Relaxed surfaces of MgSn2Rh2 (P-3m1)

Miller indices refer to the conventional cell with roughly a = 4.4 Å, c = 5.4 Å. A slab's termination, or an adsorbate's site, needn't be the most stable one. Unless it was free, the lattice is the bulk crystal's, which may come from another functional.

A (11-20) slab with CO added as an adsorbate (1 C, 4 Mg, 1 O, 8 Rh and 8 Sn atoms), relaxed in RPBE with the first 10 atoms held:
22
Lattice="5.4621 0 0 0 7.8792 0 0 0 21.1636" pbc="T T F"
Mg 0 0 5.888
Sn 3.604 2.649 5.883
Sn 1.858 5.231 5.883
Rh 0.874 2.642 6.055
Rh 4.588 5.237 6.055
Sn 1.829 1.332 8.194
Rh 4.537 1.276 8.18
Mg 0 3.94 8.223
Sn 3.633 6.547 8.194
Rh 0.925 6.603 8.18
Mg 5.429 0.012 10.456
Rh 0.916 2.629 10.494
Sn 3.647 2.634 10.468
Rh 4.562 5.241 10.483
Sn 1.844 5.277 10.463
Rh 0.887 6.588 12.593
Sn 1.894 1.248 12.681
Mg 0.045 3.967 12.787
Sn 3.632 6.54 12.814
Rh 4.651 1.427 12.956
C 4.465 1.776 14.779
O 4.325 1.958 15.922

A (11-20) slab with CO added as an adsorbate (1 C, 4 Mg, 1 O, 8 Rh and 8 Sn atoms), relaxed in RPBE with the first 10 atoms held:
22
Lattice="5.4621 0 0 0 7.8792 0 0 0 21.1636" pbc="T T F"
Mg 0 0 5.888
Sn 3.604 2.649 5.883
Sn 1.858 5.231 5.883
Rh 0.874 2.642 6.055
Rh 4.588 5.237 6.055
Sn 1.829 1.332 8.194
Rh 4.537 1.276 8.18
Mg 0 3.94 8.223
Sn 3.633 6.547 8.194
Rh 0.925 6.603 8.18
Sn 3.664 2.639 10.434
Sn 1.797 5.239 10.434
Mg 5.462 0 10.483
Rh 0.923 2.607 10.527
Rh 4.538 5.272 10.527
Rh 4.772 1.234 12.782
Sn 2.056 1.454 12.784
Mg 5.461 3.939 12.807
Sn 3.404 6.425 12.784
Rh 0.688 6.644 12.782
C 5.461 -0.001 14.268
O 5.461 0 15.453

A (11-20) slab (4 Mg, 8 Rh and 8 Sn atoms), relaxed in RPBE with the first 10 atoms held:
20
Lattice="5.4621 0 0 0 7.8792 0 0 0 21.1636" pbc="T T F"
Mg 0 0 5.888
Sn 3.604 2.649 5.883
Sn 1.858 5.231 5.883
Rh 0.874 2.642 6.055
Rh 4.588 5.237 6.055
Sn 1.829 1.332 8.194
Rh 4.537 1.276 8.18
Mg 0 3.94 8.223
Sn 3.633 6.547 8.194
Rh 0.925 6.603 8.18
Mg 0 0.002 10.439
Sn 3.633 2.61 10.468
Rh 0.923 2.662 10.479
Rh 4.544 5.219 10.48
Sn 1.833 5.269 10.464
Rh 4.592 1.3 12.606
Rh 0.875 6.579 12.601
Sn 1.862 1.287 12.769
Mg 0.003 3.94 12.771
Sn 3.605 6.592 12.773
